Relaxed structures from a DFT study of a stack of amorphous Al2O3 on amorphous SiO2

They can include metastable forms and reference structures, such as a clean host or a free molecule. Learned potentials proposed many of the starting structures, and made any amorphous part.

A periodic cell (Al52O148Si35), relaxed in r2SCAN:
235
Lattice="11 0 0 0 11 0 0 0 24.3453" pbc="T T T"
Al 2.387 8.409 0.042
Al 5.351 0.996 0.133
Al 2.498 2.907 0.141
O 2.873 6.338 0.198
Si 7.125 7.414 0.243
O 1.046 1.947 0.367
Si 8.897 5.15 0.409
O 4.193 8.696 0.355
O 4.074 2.159 0.509
Al 5.995 4.813 0.581
O 2.39 10.29 0.598
Al 0.885 0.208 0.757
Al 10.515 2.803 0.844
O 7.647 4.345 1.135
O 9.438 1.53 1.174
O 6.065 6.541 1.174
Al 9.848 7.76 1.229
O 8.088 8.309 1.244
O 9.541 6.036 1.646
Al 3.841 9.997 1.617
O 5.136 0.187 1.739
O 1.862 7.994 1.692
O 2.633 3.702 1.767
Al 2.38 6.311 1.932
O 5.432 4.108 2.075
Al 4.167 2.948 2.181
O 10.914 3.537 2.4
O 0.62 10.854 2.505
Al 8.505 1.264 2.566
O 10.513 8.525 2.603
Al 7.406 9.091 2.828
O 7.493 10.834 2.782
O 1.183 5.534 2.948
Al 5.429 6.774 2.913
O 5.791 8.466 2.942
Al 1.256 9.181 2.879
Al 7.128 4.108 2.997
Al 10.315 5.142 2.991
O 7.082 2.269 3.098
Al 1.512 3.68 3.197
O 3.683 6.432 3.181
O 3.066 9.86 3.185
Al 5.924 0.86 3.261
O 4.415 1.99 3.633
O 8.755 4.379 3.687
Al 0.32 0.867 3.918
O 1.655 1.99 3.892
O 6.365 5.613 3.924
O 9.6 1.353 3.964
O 8.377 8.379 4.086
O 10.163 6.262 4.327
Al 10.191 7.99 4.333
O 2.759 4.066 4.436
O 0.976 8.539 4.517
Al 3.862 10.271 4.692
O 5.545 10.825 4.679
Al 3.025 5.753 4.779
Al 3.155 2.333 4.99
Al 9.127 5.185 5.347
Al 9.409 2.37 5.406
O 10.874 3.317 5.406
O 0.245 10.889 5.451
O 2.992 0.525 5.601
O 3.555 8.79 5.625
O 4.404 5.703 5.817
Al 6.219 5.936 5.757
Al 7.881 8.212 5.8
O 7.999 6.385 6.009
Al 1.865 8.318 5.976
O 8.372 3.642 6.058
O 1.989 6.578 6.129
O 7.97 10.037 6.107
Al 6.498 0.027 6.225
O 6.099 7.726 6.159
O 9.835 8.344 6.181
Al 9.691 10.422 6.438
Al 1.591 0.145 6.585
O 6.55 1.666 6.606
O 9.494 1.231 6.736
O 3.531 2.953 6.685
O 10.294 5.474 6.729
Al 4.723 8.511 6.903
Al 10.988 3.925 7.021
O 6.101 4.593 7.023
Al 7.11 3.164 7.155
Al 4.338 4.546 7.265
O 5.591 9.99 7.258
O 1.679 9.509 7.352
Al 9.811 6.909 7.612
O 1.267 1.451 7.7
O 1.556 4.23 7.679
Al 1.843 5.942 7.855
Al 2.521 2.799 8.248
O 10.119 10.476 8.183
Al 10.506 1.309 8.332
O 3.553 5.88 8.332
O 10.132 3.108 8.371
O 0.459 6.972 8.453
O 8.749 8.118 8.511
O 3.986 8.751 8.532
O 8.711 5.694 8.753
O 7.362 3.292 8.959
O 4.251 3.615 8.974
Al 2.418 9.387 9.016
Al 5.699 9.615 9.001
Al 8.925 9.711 9.223
Al 8.984 4.045 9.341
O 7.314 10.399 9.317
Al 7.734 6.997 9.408
O 6.213 7.923 9.623
O 5.044 0.126 9.714
Al 5.831 3.652 9.831
O 1.922 2.725 9.936
O 2.417 10.861 9.97
Al 3.717 5.336 10.126
O 10.825 1.033 10.176
O 1.752 5.455 10.151
Al 0.674 6.882 10.232
O 1.888 8.213 10.308
O 5.617 5.294 10.392
Al 6.66 0.654 10.51
Al 1.572 1.24 10.817
O 9.508 9.869 10.835
O 8.286 1.233 10.924
O 9.789 4.155 10.888
O 5.906 2.411 11.106
O 7.774 6.748 11.141
O 3.998 6.867 11.125
Al 4.018 10.833 11.11
Si 9.642 0.417 11.204
Al 5.854 6.975 11.226
O 10.314 7.256 11.176
Al 1.506 3.96 11.263
Si 2.926 7.984 11.621
O 3.313 4.155 11.676
O 3.687 9.325 11.876
O 5.806 10.922 11.94
O 3.077 0.983 12.07
Si 9.052 7.079 12.145
O 0.934 2.37 12.193
O 7.59 3.988 12.221
Si 9.173 4.293 12.383
Si 6.431 2.972 12.597
O 0.896 4.964 12.588
O 10.179 0.621 12.716
O 1.989 7.385 12.773
O 6.015 7.775 12.789
O 9.258 5.755 13.046
O 8.587 8.256 13.144
Si 10.777 2.01 13.314
O 5.307 3.882 13.325
Si 3.699 4.034 13.273
O 9.722 3.198 13.406
Si 6.093 0.253 13.499
O 6.854 1.701 13.509
Si 1.632 5.988 13.561
Si 3.237 1.111 13.704
Si 7.089 8.421 13.796
O 3.111 2.697 14.003
O 3.064 5.316 14.037
O 6.901 10.026 14.122
O 4.652 0.505 14.186
O 2.129 0.216 14.452
O 0.67 6.409 14.767
O 0.154 1.753 14.855
O 7.047 7.729 15.258
Si 1.057 0.642 15.593
O 0.232 10.385 16.134
Si 10.977 6.529 16.201
O 9.797 5.441 16.445
O 10.334 8.002 16.428
O 1.83 1.314 16.819
Si 6.865 7.845 16.852
O 5.397 7.287 17.241
Si 10.68 9.35 17.247
O 1.135 6.296 17.293
O 7.081 9.423 17.305
O 8.151 1.194 17.604
O 7.799 6.737 17.573
O 1.709 3.752 17.665
Si 8.843 5.527 17.763
O 3.205 8.33 17.916
O 8.196 4.022 17.966
O 9.439 9.982 18.042
Si 1.869 2.226 18.128
Si 7.957 10.593 18.073
Si 1.859 5.244 18.258
O 3.417 5.693 18.278
Si 4.215 7.116 18.294
O 0.714 9 18.423
Si 8.01 2.525 18.594
O 3.3 2.009 18.858
O 9.756 6.069 18.996
Si 2.201 8.998 18.985
O 0.746 1.724 19.21
O 6.523 2.292 19.234
O 2.626 10.511 19.257
O 7.285 10.77 19.551
O 1.117 5.223 19.71
O 4.714 7.271 19.847
Si 3.33 0.785 19.923
O 9.054 2.423 19.857
O 4.833 0.404 20.23
Si 6.336 0.953 20.153
Si 10.676 5.73 20.286
O 2.324 8.109 20.337
Si 0.798 1.393 20.815
O 9.725 4.696 21.079
Si 3.655 7.521 21.058
O 2.385 1.22 21.193
Si 9.581 3.126 21.235
O 10.969 0.1 21.289
O 0 6.823 21.396
O 0.077 2.604 21.598
O 6.635 1.336 21.664
O 3.363 6.194 21.918
O 4.291 8.63 22.047
O 9.918 8.964 22.13
O 8.567 2.83 22.454
Si 10.108 10.504 22.544
Si 0.017 7.868 22.613
O 8.676 0.218 22.741
Si 7.717 1.507 22.834
O 1.526 8.362 22.916
O 2.485 4.064 23.246
Si 3.423 5.362 23.3
Si 5.05 9.146 23.343
O 5.124 10.718 23.367
O 6.465 8.361 23.5
O 4.955 4.908 23.598
O 8.005 6.23 23.875
O 10.841 10.505 23.968
O 10.501 7.357 24.06
O 6.879 1.728 24.194
O 10.011 4.173 24.221

A periodic cell (Al52O148Si35), relaxed in HSE06:
235
Lattice="11 0 0 0 11 0 0 0 24.3453" pbc="T T T"
Al 5.355 1.004 0.128
Al 2.372 8.417 0.054
Al 2.497 2.907 0.152
O 2.873 6.339 0.215
Si 7.116 7.418 0.267
O 1.04 1.954 0.377
Si 8.882 5.152 0.425
O 4.173 8.717 0.361
O 4.075 2.162 0.513
Al 5.985 4.825 0.599
O 2.358 10.295 0.608
Al 0.855 0.218 0.768
Al 10.509 2.805 0.86
O 9.454 1.52 1.203
O 7.633 4.354 1.153
O 6.055 6.547 1.192
Al 9.841 7.758 1.238
O 8.084 8.305 1.264
O 9.545 6.034 1.649
Al 3.818 10.025 1.61
O 5.131 0.197 1.737
O 1.861 7.998 1.704
O 2.633 3.69 1.778
Al 2.382 6.32 1.946
O 5.427 4.106 2.086
Al 4.166 2.944 2.187
O 10.915 3.543 2.408
O 0.612 10.861 2.518
Al 8.503 1.263 2.582
O 10.515 8.523 2.606
Al 7.406 9.093 2.845
O 7.485 10.836 2.789
Al 5.429 6.774 2.932
Al 1.252 9.189 2.883
Al 7.123 4.109 3.006
Al 10.314 5.142 2.997
O 1.186 5.532 2.951
O 5.803 8.457 2.969
O 7.079 2.269 3.1
Al 1.513 3.685 3.203
O 3.683 6.435 3.194
O 3.064 9.876 3.184
Al 5.92 0.861 3.263
O 4.408 1.987 3.637
O 8.751 4.383 3.691
Al 0.315 0.875 3.93
O 1.646 1.999 3.907
O 6.359 5.606 3.934
O 9.594 1.354 3.98
O 8.388 8.392 4.095
O 10.162 6.263 4.327
Al 10.193 7.991 4.339
O 2.76 4.068 4.44
O 0.974 8.548 4.522
Al 3.859 10.287 4.691
O 5.542 10.836 4.685
Al 3.031 5.752 4.787
Al 3.148 2.337 4.995
Al 9.127 5.187 5.349
Al 9.406 2.377 5.415
O 10.862 3.332 5.408
O 0.243 10.893 5.459
O 2.985 0.533 5.604
O 3.559 8.805 5.623
O 4.406 5.707 5.826
Al 6.219 5.938 5.764
Al 7.889 8.213 5.806
O 7.997 6.387 6.007
Al 1.873 8.327 5.975
O 8.372 3.648 6.064
O 1.997 6.588 6.129
O 7.973 10.039 6.11
Al 6.503 0.03 6.227
O 6.105 7.727 6.166
O 9.833 8.341 6.186
Al 9.689 10.432 6.441
Al 1.588 0.148 6.591
O 6.564 1.666 6.606
O 9.498 1.237 6.738
O 3.524 2.959 6.69
O 10.293 5.482 6.73
Al 4.73 8.524 6.895
Al 10.975 3.929 7.025
O 6.096 4.589 7.018
Al 7.108 3.167 7.156
Al 4.337 4.546 7.27
O 5.599 9.995 7.262
O 1.688 9.513 7.354
Al 9.813 6.912 7.617
O 1.265 1.456 7.701
O 1.544 4.232 7.679
Al 1.839 5.942 7.849
Al 2.513 2.809 8.246
O 10.113 10.484 8.181
Al 10.506 1.315 8.329
O 3.543 5.87 8.333
O 10.125 3.111 8.372
O 0.461 6.963 8.459
O 8.756 8.121 8.514
O 3.995 8.749 8.523
O 8.713 5.702 8.751
O 7.358 3.302 8.955
O 4.255 3.618 8.976
Al 2.43 9.384 9.017
Al 5.704 9.605 9.003
Al 8.927 9.713 9.221
Al 8.977 4.053 9.337
O 7.313 10.386 9.327
Al 7.743 7.002 9.411
O 6.218 7.915 9.621
O 5.05 0.111 9.72
Al 5.831 3.65 9.836
O 1.932 2.722 9.937
O 2.422 10.857 9.969
Al 3.719 5.331 10.122
O 10.829 1.033 10.169
O 1.756 5.449 10.16
Al 0.679 6.875 10.238
O 1.895 8.205 10.302
O 5.616 5.29 10.391
Al 6.661 0.64 10.518
Al 1.575 1.236 10.811
O 9.521 9.869 10.826
O 8.287 1.218 10.914
O 9.764 4.156 10.886
O 5.917 2.407 11.107
O 7.779 6.745 11.139
O 4.003 6.862 11.115
Al 4.017 10.825 11.111
Si 9.647 0.414 11.193
Al 5.857 6.966 11.218
O 10.318 7.25 11.18
Al 1.524 3.954 11.269
Si 2.932 7.974 11.613
O 3.324 4.15 11.679
O 3.688 9.314 11.866
O 5.799 10.921 11.944
O 3.075 0.97 12.071
Si 9.055 7.071 12.144
O 0.938 2.364 12.184
O 7.586 3.979 12.244
Si 9.167 4.287 12.383
Si 6.431 2.959 12.602
O 0.909 4.953 12.592
O 10.183 0.62 12.702
O 1.999 7.37 12.763
O 6.014 7.763 12.779
O 9.26 5.747 13.041
O 8.58 8.241 13.146
Si 10.781 2.005 13.302
O 5.307 3.863 13.331
Si 3.704 4.024 13.275
O 9.731 3.194 13.397
Si 6.088 0.243 13.502
O 6.85 1.687 13.512
Si 1.644 5.98 13.558
Si 3.238 1.102 13.702
Si 7.08 8.408 13.79
O 3.114 2.687 13.996
O 3.072 5.306 14.037
O 6.893 10.012 14.112
O 4.65 0.497 14.189
O 2.132 0.209 14.45
O 0.152 1.739 14.84
O 0.687 6.408 14.763
O 7.02 7.721 15.251
Si 1.061 0.641 15.585
O 0.25 10.386 16.142
Si 10.993 6.53 16.195
O 9.811 5.446 16.436
O 10.36 8.004 16.422
O 1.832 1.335 16.796
Si 6.862 7.839 16.845
Si 10.695 9.349 17.246
O 1.148 6.293 17.284
O 5.401 7.285 17.26
O 7.092 9.415 17.289
O 7.801 6.728 17.548
O 8.155 1.187 17.58
O 1.705 3.756 17.679
Si 8.845 5.523 17.743
O 8.199 4.017 17.93
O 3.212 8.32 17.93
O 9.445 9.98 18.026
Si 1.872 2.228 18.115
Si 7.964 10.589 18.051
Si 1.859 5.248 18.262
O 3.418 5.689 18.287
Si 4.219 7.107 18.308
O 0.723 9 18.427
Si 8.015 2.523 18.562
O 3.304 2.009 18.837
O 9.743 6.063 18.986
Si 2.21 8.997 18.991
O 0.756 1.706 19.19
O 6.532 2.291 19.206
O 2.635 10.512 19.242
O 7.284 10.77 19.522
O 1.108 5.248 19.705
O 9.061 2.433 19.82
Si 3.334 0.79 19.901
O 4.714 7.256 19.861
Si 6.34 0.954 20.122
O 4.837 0.412 20.201
Si 10.663 5.739 20.279
O 2.339 8.124 20.35
Si 0.806 1.395 20.795
O 9.719 4.697 21.064
Si 3.66 7.519 21.07
O 2.391 1.224 21.17
Si 9.584 3.126 21.201
O 10.975 0.115 21.291
O 10.976 6.827 21.396
O 6.638 1.327 21.633
O 0.084 2.617 21.555
O 3.363 6.199 21.936
O 4.303 8.623 22.057
O 9.926 8.976 22.117
O 8.575 2.814 22.417
Si 10.11 10.512 22.536
Si 0.003 7.869 22.615
O 8.674 0.214 22.726
Si 7.716 1.501 22.802
O 1.512 8.346 22.932
O 2.489 4.069 23.264
Si 3.421 5.368 23.318
Si 5.044 9.153 23.355
O 5.111 10.723 23.374
O 6.456 8.373 23.533
O 4.952 4.916 23.614
O 7.986 6.231 23.897
O 10.833 10.518 23.96
O 10.469 7.37 24.057
O 6.88 1.726 24.161
O 9.979 4.16 24.235
